Relaxed structures: I-42d MgSiAs2(001) on I4/mmm SnF4(001)

1 cell of MgSiAs2(001) on 2 of SnF4(001), with [100] along [110]; the film is strained by −2.6% and −2.6% in the plane and +3.5% along its normal. The learned potential PET-MAD placed the film on the substrate, for up to three pairs of terminations. DFT then relaxed up to 6 Å on each side of the interface, with the rest of the substrate held and the rest of the film rigid, and the same atoms of each slab alone.

The interface (18 As, 40 F, 9 Mg, 9 Si and 10 Sn atoms), relaxed in r2SCAN+rVV10:
86
Lattice="4.0647 4.0647 0 -4.0647 4.0647 0 0 0 60.48" pbc="T T F"
F -0.011 4.065 7.828
F 4.053 4.065 7.828
F -0.002 2.03 9.69
F -2.037 4.061 9.691
Sn -0.004 4.061 9.705
F 2.028 4.061 9.691
Sn 4.061 4.061 9.705
F -0.002 6.095 9.69
F -0.004 4.067 11.596
F 4.061 4.067 11.596
F -2.034 2.034 11.728
F 2.03 2.034 11.728
Sn -2.032 2.032 13.62
F 0 2.032 13.62
Sn 2.032 2.032 13.62
F -2.032 4.065 13.62
F 2.032 4.065 13.62
F 0 6.097 13.62
F 0 0 15.523
F -2.032 2.032 15.52
F 2.032 2.032 15.52
F 0 4.065 15.523
Sn 0 0 17.423
F 0 2.032 17.423
F -2.032 4.065 17.423
Sn 0 4.065 17.423
F 2.032 4.065 17.423
F 0 6.097 17.423
F 0 0 19.323
F -2.032 2.032 19.326
F 2.032 2.032 19.326
F 0 4.065 19.323
Sn -2.032 2.032 21.226
F 0 2.032 21.226
Sn 2.032 2.032 21.226
F -2.032 4.065 21.226
F 2.032 4.065 21.226
F 0 6.097 21.226
F 1.998 2.012 23.113
F -2.02 2.058 23.112
F 0.126 4.082 23.058
F 3.91 3.945 23.529
Sn 0.026 3.991 24.94
F -1.955 4.206 24.94
F -0.195 2.033 25.095
F 0.254 5.946 25.256
F 1.956 3.771 25.444
Sn 0.048 8.052 25.416
F -0.295 4.007 26.904
As -3.45 4.476 27.856
F 1.473 3.52 28.647
Mg -0.741 3.521 28.676
Si 2.998 3.696 29.276
As -0.863 5.693 30.368
As -1.154 1.604 30.496
Mg 1.058 1.649 31.834
Si 0.986 5.727 31.85
As -2.961 3.555 33.231
As 0.861 3.824 33.221
Si -1.049 3.676 34.6
Mg 3.016 3.675 34.597
As -0.907 1.779 35.977
As -1.189 5.57 35.979
Si 0.983 1.643 37.362
Mg 0.985 5.706 37.354
As 1.123 3.537 38.74
As -3.219 3.81 38.739
Mg -1.048 3.675 40.119
Si 3.016 3.676 40.122
As -1.189 1.506 41.501
As -0.907 5.844 41.499
Mg 0.985 1.641 42.876
Si 0.983 5.708 42.884
As -2.942 3.537 44.262
As 0.845 3.81 44.261
Si -1.049 3.676 45.644
Mg 3.016 3.675 45.641
As -0.958 1.774 47.048
As -1.182 5.583 46.993
Si 0.994 1.636 48.351
Mg 0.919 5.775 48.476
As 1.077 3.519 49.754
As -3.145 3.899 49.896
Si 2.913 4.248 50.953
Mg -0.954 3.32 51.348
As 2.227 5.382 52.695

The strained slab of I-42d MgSiAs2(001) alone (18 As, 9 Mg and 9 Si atoms), relaxed in r2SCAN+rVV10:
36
Lattice="4.0647 4.0647 0 -4.0647 4.0647 0 0 0 38.4" pbc="T T F"
As -3.378 4.626 6.7
Mg -1.354 3.579 7.905
Si 3.587 3.847 8.38
As -0.787 5.808 9.389
As -1.2 1.608 9.594
Mg 1.088 1.739 10.812
Si 0.974 5.739 10.975
As -2.937 3.632 12.27
As 0.869 3.838 12.316
Si -1.035 3.718 13.677
Mg 3.03 3.717 13.674
As -0.893 1.821 15.054
As -1.175 5.613 15.056
Si 0.997 1.685 16.439
Mg 0.999 5.748 16.431
As 1.137 3.579 17.817
As -3.205 3.853 17.816
Mg -1.034 3.717 19.196
Si 3.03 3.718 19.199
As -1.175 1.548 20.578
As -0.893 5.886 20.576
Mg 0.999 1.684 21.953
Si 0.997 5.75 21.961
As -2.928 3.579 23.339
As 0.859 3.853 23.338
Si -1.035 3.718 24.721
Mg 3.03 3.717 24.718
As -0.944 1.816 26.125
As -1.168 5.625 26.07
Si 1.008 1.679 27.428
Mg 0.933 5.818 27.552
As 1.091 3.562 28.831
As -3.131 3.941 28.973
Si 2.927 4.29 30.03
Mg -0.94 3.362 30.425
As 2.241 5.424 31.771
